Relaxed surfaces of ScMoSi (P-62m)

Miller indices refer to the conventional cell with roughly a = 7.0 Å, c = 3.6 Å. A slab's termination, or an adsorbate's site, needn't be the most stable one. Unless it was free, the lattice is the bulk crystal's, which may come from another functional.

A (11-20) slab (18 Mo, 18 Sc and 18 Si atoms, net moment 9.2 μB), relaxed in r2SCAN with the first 18 atoms held:
54
Lattice="7.177 0 0 0 12.0899 0 0 0 24.5754" pbc="T T F"
Mo 0 1.556 10.94
Mo 3.588 1.556 10.94
Mo 0 10.534 10.94
Mo 3.588 10.534 10.94
Si 1.794 0 11.838
Si 5.383 0 11.838
Si 0 4.03 11.838
Si 3.588 4.03 11.838
Si 0 8.06 11.838
Si 3.588 8.06 11.838
Sc 1.794 6.045 12.561
Sc 5.383 6.045 12.561
Sc 1.794 2.397 13.222
Sc 5.383 2.397 13.222
Sc 1.794 9.693 13.222
Sc 5.383 9.693 13.222
Mo 0 0 13.635
Mo 3.588 0 13.635
Mo 0.373 7.874 7.354
Mo 3.229 7.868 7.369
Si 5.392 6.561 7.72
Mo 6.995 4.644 7.848
Mo 3.778 4.653 7.857
Si 1.794 6.055 8.146
Si 3.65 2.149 8.431
Si 7.116 2.145 8.429
Si 0.083 9.948 8.537
Si 3.507 9.956 8.529
Sc 1.796 0.071 9.037
Sc 5.382 12.067 9.044
Sc 1.794 3.628 9.816
Mo 7.057 5.908 9.844
Sc 1.787 8.293 9.841
Sc 5.387 8.426 9.783
Sc 5.385 3.543 9.912
Mo 3.699 5.91 9.857
Mo 3.581 4.422 14.394
Mo 3.587 7.665 14.4
Mo 0.004 4.548 14.66
Mo 7.176 7.536 14.667
Si 5.178 6.041 15.245
Si 0.001 2.024 15.333
Si 3.586 1.977 15.315
Si 1.997 6.045 15.254
Si 3.587 10.112 15.312
Si 7.176 10.066 15.338
Sc 1.778 0 15.864
Sc 5.398 0.002 15.861
Sc 1.902 3.672 16.643
Sc 5.273 3.671 16.64
Sc 1.899 8.416 16.645
Sc 5.274 8.414 16.643
Mo 7.171 6.047 16.682
Mo 3.593 6.044 17.11

A (21-30) slab (15 Mo, 15 Sc and 15 Si atoms, net moment 11.7 μB), relaxed in r2SCAN with the first 18 atoms held:
45
Lattice="3.5885 0 0 0 18.4676 0 0 0 27.0274" pbc="T T F"
Si 0 15.829 11.673
Sc 1.794 3.934 11.817
Mo 0 9.273 12.02
Si 0 11.872 12.434
Mo 0 6.217 12.608
Mo 0 1.659 12.676
Sc 1.794 17.694 12.723
Sc 1.794 13.987 12.763
Si 1.794 7.915 13.196
Si 0 3.957 13.957
Sc 1.794 10.53 14.102
Mo 0 15.869 14.304
Si 0 0 14.719
Mo 0 12.812 14.892
Sc 1.794 2.115 15.047
Sc 1.794 5.822 15.008
Mo 0 8.254 14.96
Si 1.794 14.51 15.481
Mo 0 14.553 7.843
Mo 0 11.219 8.036
Si 0 17.072 7.961
Si 1.794 12.902 8.199
Sc 1.794 0.874 8.296
Si 0 9.368 9.541
Sc 1.794 15.903 9.639
Mo 0 2.721 9.793
Mo 0 13.624 10.028
Si 0 5.175 10.236
Mo 0 18.214 10.213
Sc 1.794 7.366 10.479
Sc 1.794 11.2 10.462
Si 1.794 1.352 10.933
Si 0 10.556 16.233
Sc 1.794 17.12 16.328
Mo 0 3.977 16.607
Si 0 6.584 16.999
Sc 1.794 8.667 17.146
Mo 0 0.91 17.248
Sc 1.794 12.471 17.203
Mo 0 14.908 17.202
Si 1.794 2.619 17.711
Si 0 17.081 18.386
Sc 1.794 5.163 18.59
Mo 0 2.915 19.422
Sc 1.794 0.58 19.477

A (21-31) slab (18 Mo, 18 Sc and 18 Si atoms, net moment 11.1 μB), relaxed in r2SCAN with the first 21 atoms held:
54
Lattice="7.8485 0 0 0.1776 10.0099 0 0 0 26.3174" pbc="T T F"
Si 0.178 7.576 11.158
Mo 4.879 4.433 11.305
Mo 0.842 1.931 11.362
Sc 7.848 4.824 11.601
Sc 3.692 1.864 12.366
Si 6.385 2.599 12.443
Sc 6.973 9.846 12.399
Mo 4.123 8.898 12.736
Si 4.102 6.359 12.764
Si 1.641 0.11 13.086
Mo 6.52 6.977 13.232
Mo 2.482 4.475 13.289
Sc 1.64 7.368 13.529
Sc 0.588 2.38 14.326
Sc 5.333 4.408 14.293
Si 0.178 5.143 14.37
Mo 5.586 1.432 14.663
Si 5.743 8.903 14.692
Si 3.281 2.654 15.013
Mo 4.123 7.019 15.216
Mo 0.312 9.52 15.159
Mo 1.49 9.267 7.703
Sc 4.578 9.984 7.767
Mo 6.011 7.698 7.94
Si 3.345 7.598 8.455
Sc 3.719 4.76 8.64
Sc 0.756 6.698 8.589
Si 0.762 1.373 8.823
Mo 0.86 3.843 9.009
Si 6.437 5.075 9.109
Mo 7.281 9.272 9.242
Mo 3.171 1.866 9.45
Sc 6.145 2.332 9.676
Sc 2.259 9.334 10.449
Si 4.744 0.083 10.499
Sc 5.296 7.283 10.506
Mo 2.475 6.343 10.8
Si 2.485 3.819 10.882
Sc 3.246 9.867 15.41
Sc 6.978 7.02 16.046
Sc 2.393 4.955 16.11
Si 1.782 7.59 16.374
Si 7.108 1.387 16.685
Mo 7.497 4.005 16.794
Si 5.182 5.225 16.931
Mo 1.726 1.949 17.065
Mo 5.63 9.5 17.183
Sc 4.637 2.522 17.389
Si 3.239 0.227 18.113
Mo 0.394 5.944 18.126
Sc 3.829 7.386 18.095
Sc 0.698 9.381 18.051
Si 1.662 3.9 18.453
Si 6.505 7.728 18.652
